Relaxed point defects in Lu15Ga5Sn4 (Cmcm)

Each is one defect in a periodic cell, named by the atoms that it adds and removes. Nearby atoms may have rearranged, and its site needn't be the most stable one. Unless it was free, the lattice is the bulk crystal's, which may come from another functional.

One interstitial N atom (Ga20Lu60NSn16), relaxed in r2SCAN with the lattice free:
97
Lattice="7.3729 -12.7252 0.0071 0.0018 16.968 -0.0049 0.0134 42.4145 19.0662" pbc="T T T"
Lu 2.678 -4.16 0.026
Lu 4.734 -0.122 0.01
Lu 2.627 4.35 0.017
Lu 4.713 8.431 0.028
Ga 4.435 2.523 1.488
Sn 0.006 11.857 1.531
Sn 0.007 20.329 1.532
Lu 1.843 0.967 1.567
Lu 5.562 5.2 1.61
Ga 4.413 11.002 1.622
Lu 0.021 14.985 1.578
Lu 7.367 -6.173 1.743
Ga 2.952 6.761 1.723
Lu 1.747 9.407 1.726
Ga 2.949 15.26 1.689
Lu 5.643 -3.325 1.775
Lu 4.946 0.129 3.153
Lu 2.455 4.189 3.159
N 0.004 8.464 3.184
Lu 4.961 8.548 3.158
Lu 2.409 12.746 3.156
Lu 1.649 7.459 4.531
Lu 0.014 10.442 4.588
Lu 5.746 11.693 4.614
Sn 4.437 5.926 4.737
Sn 4.432 14.425 4.73
Lu 1.691 15.885 4.738
Ga 0.015 22.028 4.711
Ga 7.373 0.819 4.764
Lu 5.677 3.157 4.838
Lu 7.375 6.308 4.785
Sn 2.967 10.187 4.803
Sn 2.938 18.649 4.857
Lu 4.973 8.488 6.387
Lu 2.399 12.824 6.388
Lu 5.002 16.95 6.385
Lu 2.406 21.352 6.389
Ga 4.442 19.49 7.844
Ga 4.441 11.017 7.852
Lu 1.83 17.92 7.919
Lu 1.841 26.409 7.937
Sn 7.376 7.589 8.008
Lu 7.366 10.732 7.983
Lu 5.531 13.694 7.98
Ga 2.948 15.246 8
Lu 7.374 19.215 7.962
Lu 5.541 22.168 7.972
Sn 0.011 28.793 8.03
Ga 2.963 23.721 8.113
Lu 4.734 17.05 9.539
Lu 2.63 21.063 9.536
Lu 4.764 25.58 9.538
Lu 2.653 29.602 9.535
Ga 4.427 22.93 10.98
Sn 7.379 17.851 11.062
Lu 5.558 20.247 11.149
Lu 1.843 24.487 11.1
Lu 0.013 27.434 11.119
Ga 4.442 31.404 11.062
Lu 1.85 32.962 11.102
Lu 0.018 35.922 11.109
Sn 0.013 39.066 11.077
Ga 2.944 27.162 11.215
Lu 5.561 28.735 11.159
Ga 2.947 35.635 11.233
Lu 4.954 25.318 12.685
Lu 2.422 29.696 12.694
Lu 4.97 33.815 12.689
Lu 2.443 38.19 12.684
Lu 7.382 19.13 14.317
Ga 7.382 24.61 14.297
Sn 4.453 28.001 14.26
Lu 1.708 35.007 14.264
Sn 4.45 36.483 14.274
Lu 0.014 40.339 14.302
Lu 1.71 43.491 14.26
Ga 0.013 45.824 14.324
Lu 5.694 22.278 14.383
Lu 5.686 30.767 14.362
Sn 2.941 32.242 14.364
Sn 2.951 40.724 14.387
Lu 4.966 33.93 15.942
Lu 2.404 38.048 15.936
Lu 4.993 42.434 15.93
Lu 2.43 46.544 15.939
Ga 4.448 31.404 17.426
Ga 4.446 39.88 17.356
Lu 7.378 31.678 17.512
Ga 2.948 35.644 17.539
Lu 5.548 37.199 17.508
Lu 7.384 40.164 17.499
Lu 1.836 41.456 17.475
Lu 5.546 45.69 17.52
Lu 1.836 49.935 17.463
Sn 7.38 34.822 17.57
Ga 2.963 44.131 17.579
Sn 0.02 56.028 17.572
